Relaxed structures: AgIn4AlTe8

In AgIn4AlTe8, every Ag atom was replaced by Cu or Au. Each began in the structure of AgIn4AlTe8, and the atoms and the lattice relaxed within its symmetry.

AgIn4AlTe8 (P-42m), relaxed in PBEsol (our DFT code):
{"group": "P-42m", "cell": {"a": 6.196, "c": 12.255}, "sites": [["Ag", "1a", 0, 0, 0], ["Al", "1b", 0.5, 0.5, 0.5], ["In", "4m", 0, 0.5, 0.2482], ["Te", "4n", 0.234, 0.234, 0.3974], ["Te", "4n", 0.2731, 0.2731, 0.8893]]}

AgIn4AlTe8 (P-42m), relaxed in optB88-vdW (CP2K):
{"group": "P-42m", "cell": {"a": 6.332, "c": 12.558}, "sites": [["Ag", "1a", 0, 0, 0], ["Al", "1b", 0.5, 0.5, 0.5], ["In", "4m", 0, 0.5, 0.2497], ["Te", "4n", 0.2362, 0.2362, 0.3987], ["Te", "4n", 0.2744, 0.2744, 0.8865]]}

CuIn4AlTe8 (P-42m), relaxed in optB88-vdW (CP2K):
{"group": "P-42m", "cell": {"a": 6.309, "c": 12.369}, "sites": [["Al", "1b", 0.5, 0.5, 0.5], ["Cu", "1a", 0, 0, 0], ["In", "4m", 0, 0.5, 0.2445], ["Te", "4n", 0.237, 0.237, 0.3959], ["Te", "4n", 0.2595, 0.2595, 0.8963]]}

AuIn4AlTe8 (P-42m), relaxed in PBEsol (our DFT code):
{"group": "P-42m", "cell": {"a": 6.182, "c": 12.245}, "sites": [["Al", "1b", 0.5, 0.5, 0.5], ["Au", "1a", 0, 0, 0], ["In", "4m", 0, 0.5, 0.2474], ["Te", "4n", 0.2335, 0.2335, 0.397], ["Te", "4n", 0.2718, 0.2718, 0.8918]]}

AuIn4AlTe8 (P-42m), relaxed in optB88-vdW (CP2K):
{"group": "P-42m", "cell": {"a": 6.318, "c": 12.533}, "sites": [["Al", "1b", 0.5, 0.5, 0.5], ["Au", "1a", 0, 0, 0], ["In", "4m", 0, 0.5, 0.2486], ["Te", "4n", 0.236, 0.236, 0.3981], ["Te", "4n", 0.2722, 0.2722, 0.8897]]}

AuIn4AlTe8 (P-42m), held on the lattice of AgIn4AlTe8, relaxed in r2SCAN (our DFT code):
{"group": "P-42m", "cell": {"a": 6.278, "c": 12.556}, "sites": [["Al", "1b", 0.5, 0.5, 0.5], ["Au", "1a", 0, 0, 0], ["In", "4m", 0, 0.5, 0.2489], ["Te", "4n", 0.2411, 0.2411, 0.3945], ["Te", "4n", 0.2643, 0.2643, 0.8852]]}

AuIn4AlTe8 (P-42m), held on the lattice of AgIn4AlTe8, relaxed in PBEsol (our DFT code):
{"group": "P-42m", "cell": {"a": 6.196, "c": 12.255}, "sites": [["Al", "1b", 0.5, 0.5, 0.5], ["Au", "1a", 0, 0, 0], ["In", "4m", 0, 0.5, 0.2476], ["Te", "4n", 0.2341, 0.2341, 0.3969], ["Te", "4n", 0.2711, 0.2711, 0.8914]]}

AuIn4AlTe8 (P-42m), held on the lattice of AgIn4AlTe8, relaxed in optB88-vdW (CP2K):
{"group": "P-42m", "cell": {"a": 6.332, "c": 12.561}, "sites": [["Al", "1b", 0.5, 0.5, 0.5], ["Au", "1a", 0, 0, 0], ["In", "4m", 0, 0.5, 0.2487], ["Te", "4n", 0.2366, 0.2366, 0.3979], ["Te", "4n", 0.2714, 0.2714, 0.8893]]}
